Relaxed surfaces of MgPtIn (F-43m)

Miller indices refer to the conventional cell with roughly a = 6.4 Å. A slab's termination, or an adsorbate's site, needn't be the most stable one. Unless it was free, the lattice is the bulk crystal's, which may come from another functional.

A (110) slab (4 In, 4 Mg and 4 Pt atoms), relaxed in RPBE:
12
Lattice="4.5555 0 0 0 6.4424 0 0 0 21.1732" pbc="T T F"
In 0 3.191 7.131
Mg 0 0.099 7.304
Pt 2.278 1.619 7.286
Pt 0 4.808 9.38
Mg 2.278 3.187 9.487
In 2.278 6.424 9.492
In 0 3.203 11.681
Mg 0 6.408 11.686
Pt 2.278 1.587 11.793
Mg 2.278 3.32 13.869
Pt 0 4.84 13.888
In 2.278 6.413 14.042

A (110) slab with Cl added as an adsorbate (1 Cl, 8 In, 8 Mg and 8 Pt atoms), relaxed in RPBE with the first 12 atoms held:
25
Lattice="4.5555 6.4424 0 -4.5555 6.4424 0 0 0 21.1732" pbc="T T F"
In 0 3.191 5.881
In 0 9.634 5.881
Pt -2.278 8.061 6.036
Pt 2.278 8.061 6.036
Mg 0 0.099 6.054
Mg 0 6.541 6.054
Pt 0 4.808 8.13
Pt 0 11.25 8.13
In -2.278 6.424 8.242
In 2.278 6.424 8.242
Mg -2.278 9.629 8.237
Mg 2.278 9.629 8.237
In 0.03 3.174 10.421
Mg -0.011 6.409 10.428
In -0.03 9.616 10.421
Mg 0.011 12.851 10.428
Pt -2.278 8.019 10.538
Pt 2.278 8.025 10.532
Mg -2.278 3.275 12.626
Pt 0.006 4.798 12.595
Pt -0.006 11.24 12.595
In -2.278 6.344 12.735
In 2.278 6.34 12.712
Mg -2.278 9.623 12.847
Cl -2.278 8.149 14.752

A (110) slab with Cl added as an adsorbate (1 Cl, 8 In, 8 Mg and 8 Pt atoms), relaxed in RPBE with the first 12 atoms held:
25
Lattice="4.5555 6.4424 0 -4.5555 6.4424 0 0 0 21.1732" pbc="T T F"
In 0 3.191 5.881
In 0 9.634 5.881
Pt -2.278 8.061 6.036
Pt 2.278 8.061 6.036
Mg 0 0.099 6.054
Mg 0 6.541 6.054
Pt 0 4.808 8.13
Pt 0 11.25 8.13
In -2.278 6.424 8.242
In 2.278 6.424 8.242
Mg -2.278 9.629 8.237
Mg 2.278 9.629 8.237
In 0 3.203 10.384
Mg 0 6.436 10.395
In 0 9.556 10.413
Mg 0 12.797 10.439
Pt -2.308 8.003 10.566
Pt 2.308 8.003 10.566
Pt 0 4.913 12.524
In -2.382 6.188 12.647
In 2.382 6.188 12.647
Pt 0 10.988 12.654
Mg -1.951 3.03 12.877
Mg 1.951 3.03 12.877
Cl 0 2.351 14.471

A (110) slab with OH added as an adsorbate (1 H, 8 In, 8 Mg, 1 O and 8 Pt atoms), relaxed in RPBE with the first 12 atoms held:
26
Lattice="4.5555 6.4424 0 -4.5555 6.4424 0 0 0 21.1732" pbc="T T F"
In 0 3.191 5.881
In 0 9.634 5.881
Pt -2.278 8.061 6.036
Pt 2.278 8.061 6.036
Mg 0 0.099 6.054
Mg 0 6.541 6.054
Pt 0 4.808 8.13
Pt 0 11.25 8.13
In -2.278 6.424 8.242
In 2.278 6.424 8.242
Mg -2.278 9.629 8.237
Mg 2.278 9.629 8.237
In -0.036 3.185 10.431
Mg 0.011 6.415 10.433
In 0.033 9.631 10.435
Mg -0.014 12.857 10.432
Pt -2.279 8.031 10.534
Pt 2.273 8.025 10.517
Mg 2.279 3.314 12.602
Pt -0.007 4.813 12.611
Pt 0.003 11.265 12.613
In -2.277 6.355 12.726
In 2.276 6.386 12.76
Mg 2.278 9.624 12.869
O 2.233 8.142 14.168
H 2.686 8.049 15.019

A (110) slab with OH added as an adsorbate (1 H, 8 In, 8 Mg, 1 O and 8 Pt atoms), relaxed in RPBE with the first 12 atoms held:
26
Lattice="4.5555 6.4424 0 -4.5555 6.4424 0 0 0 21.1732" pbc="T T F"
In 0 3.191 5.881
In 0 9.634 5.881
Pt -2.278 8.061 6.036
Pt 2.278 8.061 6.036
Mg 0 0.099 6.054
Mg 0 6.541 6.054
Pt 0 4.808 8.13
Pt 0 11.25 8.13
In -2.278 6.424 8.242
In 2.278 6.424 8.242
Mg -2.278 9.629 8.237
Mg 2.278 9.629 8.237
In 0.002 3.187 10.299
Mg -4.492 6.435 10.29
Mg -0.01 6.444 10.395
Pt 2.288 8.015 10.585
Pt -2.284 8.06 10.59
In -0.024 9.707 10.601
Pt 0.034 4.65 12.526
In 2.33 5.956 12.517
Pt 0.336 11.633 12.598
Mg 2.204 9.688 12.836
Mg 0.2 1.689 12.942
In -1.858 6.492 12.878
O 3.129 8.421 14.103
H -1.405 2.04 15.069

A (110) slab with OH added as an adsorbate (1 H, 8 In, 8 Mg, 1 O and 8 Pt atoms), relaxed in RPBE with the first 12 atoms held:
26
Lattice="4.5555 6.4424 0 -4.5555 6.4424 0 0 0 21.1732" pbc="T T F"
In 0 3.191 5.881
In 0 9.634 5.881
Pt -2.278 8.061 6.036
Pt 2.278 8.061 6.036
Mg 0 0.099 6.054
Mg 0 6.541 6.054
Pt 0 4.808 8.13
Pt 0 11.25 8.13
In -2.278 6.424 8.242
In 2.278 6.424 8.242
Mg -2.278 9.629 8.237
Mg 2.278 9.629 8.237
In -0.022 3.211 10.44
Mg 4.542 6.423 10.415
In 0.023 9.619 10.424
Mg 0.021 6.372 10.48
Pt -2.28 8.025 10.521
Pt 2.28 8.036 10.541
Mg 2.287 3.252 12.623
Pt -0.009 11.248 12.6
Pt 0.019 4.772 12.685
In -2.279 6.337 12.684
In 2.24 6.32 12.691
Mg 2.206 9.582 12.826
O -1.087 3.054 14.28
H -1.19 3.499 15.133
